Relaxed surfaces of RuSnIn2 (P42/mnm)

Miller indices refer to the conventional cell with roughly a = 7.0 Å, c = 7.3 Å. A slab's termination, or an adsorbate's site, needn't be the most stable one. Unless it was free, the lattice is the bulk crystal's, which may come from another functional.

A (111) slab with H added as an adsorbate (1 H, 16 In, 8 Ru and 8 Sn atoms), relaxed in RPBE with the first 18 atoms held:
33
Lattice="9.9676 0 0 4.9838 9.0939 0 0 0 23.1476" pbc="T T F"
In 4.589 6.8 5.785
Sn 7.513 8.282 6.205
In 8.384 5.103 7.148
In 11.588 5.158 7.281
Ru 9.98 2.896 7.539
Sn 2.609 2.05 7.773
In 9.844 0.126 7.86
Sn 7.402 2.153 7.892
Ru 6.582 6.819 8.276
In 5.008 4.442 8.366
Ru 13.467 6.75 8.37
Ru 5.023 1.801 9.047
In 11.58 8.503 9.296
In 8.397 8.516 9.442
In 10.052 3.37 10.102
Sn 7.537 5.426 10.253
Sn 12.521 5.468 10.394
In 5.068 7.524 10.545
In 3.417 2.399 11.2
In 6.618 2.387 11.274
Ru 5.03 0.014 11.607
In 9.99 6.46 12.297
Ru 8.435 4.121 12.38
Ru 11.553 4.093 12.354
In 9.908 1.7 12.789
Sn 12.392 8.77 12.754
Sn 7.615 8.934 12.911
Ru 4.995 8.038 13.111
In 6.653 5.893 13.333
In 3.401 5.816 13.499
H 7.589 3.396 13.592
Sn 2.559 2.693 14.492
In 9.686 4.094 14.958

A (111) slab with H added as an adsorbate (1 H, 16 In, 8 Ru and 8 Sn atoms), relaxed in RPBE with the first 18 atoms held:
33
Lattice="9.9676 0 0 4.9838 9.0939 0 0 0 23.1476" pbc="T T F"
In 4.589 6.8 5.785
Sn 7.513 8.282 6.205
In 8.384 5.103 7.148
In 11.588 5.158 7.281
Ru 9.98 2.896 7.539
Sn 2.609 2.05 7.773
In 9.844 0.126 7.86
Sn 7.402 2.153 7.892
Ru 6.582 6.819 8.276
In 5.008 4.442 8.366
Ru 13.467 6.75 8.37
Ru 5.023 1.801 9.047
In 11.58 8.503 9.296
In 8.397 8.516 9.442
In 10.052 3.37 10.102
Sn 7.537 5.426 10.253
Sn 12.521 5.468 10.394
In 5.068 7.524 10.545
In 3.421 2.408 11.165
In 6.61 2.408 11.341
Ru 5.03 0.024 11.599
In 10.004 6.488 12.172
Ru 8.504 4.159 12.281
Ru 11.598 4.1 12.428
Sn 7.589 8.819 12.835
Sn 12.4 8.765 12.764
In 9.854 1.704 12.864
Ru 5.01 8.014 13.108
In 6.626 5.734 13.398
In 3.419 5.829 13.526
Sn 2.821 2.52 14.293
In 9.769 4.345 14.605
H 9.95 4.567 16.324

A (111) slab with S added as an adsorbate (16 In, 8 Ru, 1 S and 8 Sn atoms), relaxed in RPBE with the first 18 atoms held:
33
Lattice="9.9676 0 0 4.9838 9.0939 0 0 0 23.1476" pbc="T T F"
In 4.589 6.8 5.785
Sn 7.513 8.282 6.205
In 8.384 5.103 7.148
In 11.588 5.158 7.281
Ru 9.98 2.896 7.539
Sn 2.609 2.05 7.773
In 9.844 0.126 7.86
Sn 7.402 2.153 7.892
Ru 6.582 6.819 8.276
In 5.008 4.442 8.366
Ru 13.467 6.75 8.37
Ru 5.023 1.801 9.047
In 11.58 8.503 9.296
In 8.397 8.516 9.442
In 10.052 3.37 10.102
Sn 7.537 5.426 10.253
Sn 12.521 5.468 10.394
In 5.068 7.524 10.545
In 3.4 2.38 11.203
In 6.592 2.404 11.345
Ru 5.02 0.009 11.592
In 10.014 6.47 12.249
Ru 8.461 4.175 12.297
Ru 11.583 4.086 12.383
In 9.904 1.706 12.772
Sn 12.384 8.789 12.762
Sn 7.606 8.888 12.901
Ru 4.996 8.026 13.105
In 6.582 5.79 13.333
In 3.358 5.83 13.514
Sn 2.53 2.657 14.663
In 9.498 4.178 14.705
S 10.939 3.507 16.518

A (111) slab with S added as an adsorbate (16 In, 8 Ru, 1 S and 8 Sn atoms), relaxed in RPBE with the first 18 atoms held:
33
Lattice="9.9676 0 0 4.9838 9.0939 0 0 0 23.1476" pbc="T T F"
In 4.589 6.8 5.785
Sn 7.513 8.282 6.205
In 8.384 5.103 7.148
In 11.588 5.158 7.281
Ru 9.98 2.896 7.539
Sn 2.609 2.05 7.773
In 9.844 0.126 7.86
Sn 7.402 2.153 7.892
Ru 6.582 6.819 8.276
In 5.008 4.442 8.366
Ru 13.467 6.75 8.37
Ru 5.023 1.801 9.047
In 11.58 8.503 9.296
In 8.397 8.516 9.442
In 10.052 3.37 10.102
Sn 7.537 5.426 10.253
Sn 12.521 5.468 10.394
In 5.068 7.524 10.545
In 3.421 2.401 11.153
In 6.634 2.375 11.295
Ru 4.997 0.021 11.588
Ru 8.556 4.091 12.209
In 9.955 6.457 12.233
Ru 11.599 4.095 12.395
Sn 7.535 8.696 12.709
Sn 12.362 8.717 12.716
In 9.846 1.729 12.846
Ru 4.95 8.104 13.141
In 3.286 5.812 13.566
In 6.963 5.048 13.997
Sn 2.814 2.414 14.226
In 10.012 4.29 14.977
S 5.24 6.575 15.01

A (111) slab with S added as an adsorbate (16 In, 8 Ru, 1 S and 8 Sn atoms), relaxed in RPBE with the first 18 atoms held:
33
Lattice="9.9676 0 0 4.9838 9.0939 0 0 0 23.1476" pbc="T T F"
In 4.589 6.8 5.785
Sn 7.513 8.282 6.205
In 8.384 5.103 7.148
In 11.588 5.158 7.281
Ru 9.98 2.896 7.539
Sn 2.609 2.05 7.773
In 9.844 0.126 7.86
Sn 7.402 2.153 7.892
Ru 6.582 6.819 8.276
In 5.008 4.442 8.366
Ru 13.467 6.75 8.37
Ru 5.023 1.801 9.047
In 11.58 8.503 9.296
In 8.397 8.516 9.442
In 10.052 3.37 10.102
Sn 7.537 5.426 10.253
Sn 12.521 5.468 10.394
In 5.068 7.524 10.545
In 6.65 2.391 11.144
In 3.416 2.402 11.162
Ru 5.015 0.032 11.638
Ru 8.494 4.138 12.263
Ru 11.54 4.113 12.342
In 9.998 6.461 12.409
Sn 12.401 8.856 12.847
In 9.987 1.785 12.868
Sn 7.623 8.857 12.87
Ru 5.032 8.094 13.094
In 6.62 5.834 13.38
In 3.406 5.868 13.472
In 7.156 2.707 14.227
Sn 2.877 2.71 14.286
S 5.043 3.95 15.089

A (111) slab (16 In, 8 Ru and 8 Sn atoms), relaxed in RPBE with the first 18 atoms held:
32
Lattice="9.9676 0 0 4.9838 9.0939 0 0 0 23.1476" pbc="T T F"
In 4.589 6.8 5.785
Sn 7.513 8.282 6.205
In 8.384 5.103 7.148
In 11.588 5.158 7.281
Ru 9.98 2.896 7.539
Sn 2.609 2.05 7.773
In 9.844 0.126 7.86
Sn 7.402 2.153 7.892
Ru 6.582 6.819 8.276
In 5.008 4.442 8.366
Ru 13.467 6.75 8.37
Ru 5.023 1.801 9.047
In 11.58 8.503 9.296
In 8.397 8.516 9.442
In 10.052 3.37 10.102
Sn 7.537 5.426 10.253
Sn 12.521 5.468 10.394
In 5.068 7.524 10.545
In 3.416 2.371 11.206
In 6.601 2.386 11.348
Ru 10.008 9.09 11.598
Ru 8.481 4.143 12.276
In 9.994 6.448 12.278
Ru 11.569 4.069 12.367
In 9.867 1.664 12.766
Sn 12.385 8.742 12.761
Sn 7.598 8.848 12.887
Ru 4.996 7.995 13.106
In 6.609 5.736 13.364
In 3.408 5.787 13.498
Sn 2.554 2.636 14.464
In 9.609 4.066 14.818
